Relaxed point defects in KInO2 (R-3m)

Each is one defect in a periodic cell, named by the atoms that it adds and removes. Nearby atoms may have rearranged, and its site needn't be the most stable one. Unless it was free, the lattice is the bulk crystal's, which may come from another functional.

One interstitial H atom (HIn16K16O32, charge +1), loosely relaxed in r2SCAN+rVV10:
65
Lattice="6.5958 -3.8081 -6.0714 0 7.6161 -6.0714 6.5958 3.8081 6.0714" pbc="T T T"
O 6.617 1.922 -10.263
O 4.986 4.733 -10.26
O 8.208 4.725 -10.202
In 3.321 5.706 -9.115
O 6.583 3.888 -7.892
H 5.651 3.793 -7.654
K 3.323 1.894 -6.085
K 6.601 1.868 -6.053
K 8.246 4.766 -6.06
K 4.888 4.9 -5.913
O 9.835 5.669 -4.257
O 3.318 -0.011 -4.173
O 6.595 0.023 -4.206
O 9.894 -0.017 -4.173
O 8.241 2.848 -4.177
O 1.662 2.857 -4.174
O 4.952 2.868 -4.18
O 11.55 2.852 -4.179
O 3.304 5.709 -4.166
O 6.6 5.718 -4.152
O 4.947 8.551 -4.157
O 8.277 8.546 -4.149
In 11.459 6.567 -3.275
In 6.598 -1.833 -3.104
In 9.887 3.779 -3.054
In 1.695 6.624 -3.091
In 4.949 0.962 -3.045
In 8.251 0.954 -3.048
In 3.302 3.797 -3.031
In 6.602 3.806 -3.035
In 4.958 6.666 -3.016
In 8.245 6.655 -3.037
In 3.3 9.516 -3.036
In 6.608 9.514 -3.04
O 11.553 4.8 -1.979
O 4.971 -0.966 -1.92
O 8.231 -0.958 -1.93
O 3.303 1.902 -1.911
O 6.6 1.9 -1.917
O 9.902 1.899 -1.921
O 1.632 4.785 -1.922
O 4.945 4.76 -1.907
O 8.269 4.764 -1.918
O 3.262 7.603 -1.913
O 6.62 7.612 -1.9
O 10.036 7.582 -1.935
K 9.88 0.015 -0.052
K 4.957 8.528 -0.052
K 3.297 0.03 -0.015
K 6.616 0.014 -0.002
K 1.662 2.848 -0.017
K 4.962 2.852 -0.001
K 8.256 2.851 -0.003
K 11.539 2.86 -0.037
K 3.299 5.699 -0.001
K 6.611 5.689 0
K 8.272 8.54 -0.03
O 6.61 3.792 1.902
In 4.956 4.748 3.021
In 8.256 4.751 3.022
In 6.604 7.598 3.02
O 4.951 2.845 4.159
O 8.27 2.839 4.157
O 6.604 5.709 4.151
K 6.619 3.808 6.019

One interstitial H atom (HIn16K16O32, charge -1), loosely relaxed in r2SCAN+rVV10:
65
Lattice="6.5958 -3.8081 -6.0714 0 7.6161 -6.0714 6.5958 3.8081 6.0714" pbc="T T T"
O 8.273 4.773 -10.215
In 9.897 5.713 -9.092
O 6.567 3.79 -8.051
K 4.951 -0.893 -6.094
K 3.329 1.92 -6.112
K 6.572 1.92 -6.112
K 1.704 4.732 -6.094
K 4.951 4.728 -6.113
K 8.195 4.73 -6.096
K 8.243 -0.958 -6.04
K 9.898 1.909 -6.04
K 3.295 7.613 -6.041
K 6.605 7.614 -6.041
H 11.541 6.656 -5.09
O 4.948 -2.59 -4.157
O 3.294 0.041 -4.164
O 6.604 0.041 -4.163
O 9.893 0.001 -4.156
O 1.686 2.828 -4.164
O 8.215 2.829 -4.162
O 4.949 2.855 -4.155
O 0.237 5.577 -4.156
O 9.659 5.576 -4.154
O 3.341 5.695 -4.162
O 6.559 5.697 -4.162
O 4.95 8.564 -4.156
O 11.545 2.826 -4.144
O 8.221 8.582 -4.144
In 11.543 6.663 -3.286
In 3.306 -1.881 -3.024
In 6.592 -1.882 -3.025
In 1.66 0.957 -3.03
In 4.948 0.956 -3.019
In 8.238 0.957 -3.03
In 11.544 0.95 -3.02
In 0.026 3.801 -3.024
In 3.303 3.805 -3.018
In 6.595 3.806 -3.019
In 9.873 3.8 -3.021
In 1.668 6.646 -3.024
In 8.229 6.648 -3.021
In 4.949 6.654 -3.03
In 6.596 9.521 -3.02
O 11.546 4.796 -1.979
O 9.926 7.599 -1.978
O 8.235 -0.948 -1.898
O 3.302 1.905 -1.872
O 6.595 1.905 -1.874
O 9.887 1.911 -1.896
O 4.949 4.758 -1.873
O 3.297 7.605 -1.898
O 6.6 7.606 -1.895
O 4.949 -0.904 -1.837
O 1.692 4.735 -1.836
O 8.206 4.736 -1.835
K 0.077 0.042 0.003
K 9.823 0.039 0.002
K 8.251 2.85 0.031
K 4.95 2.856 0.019
K 6.597 5.717 0.031
K 4.947 8.479 -0.001
O 6.601 3.809 1.915
O 4.949 2.856 4.15
O 8.257 2.861 4.174
O 6.607 5.72 4.173
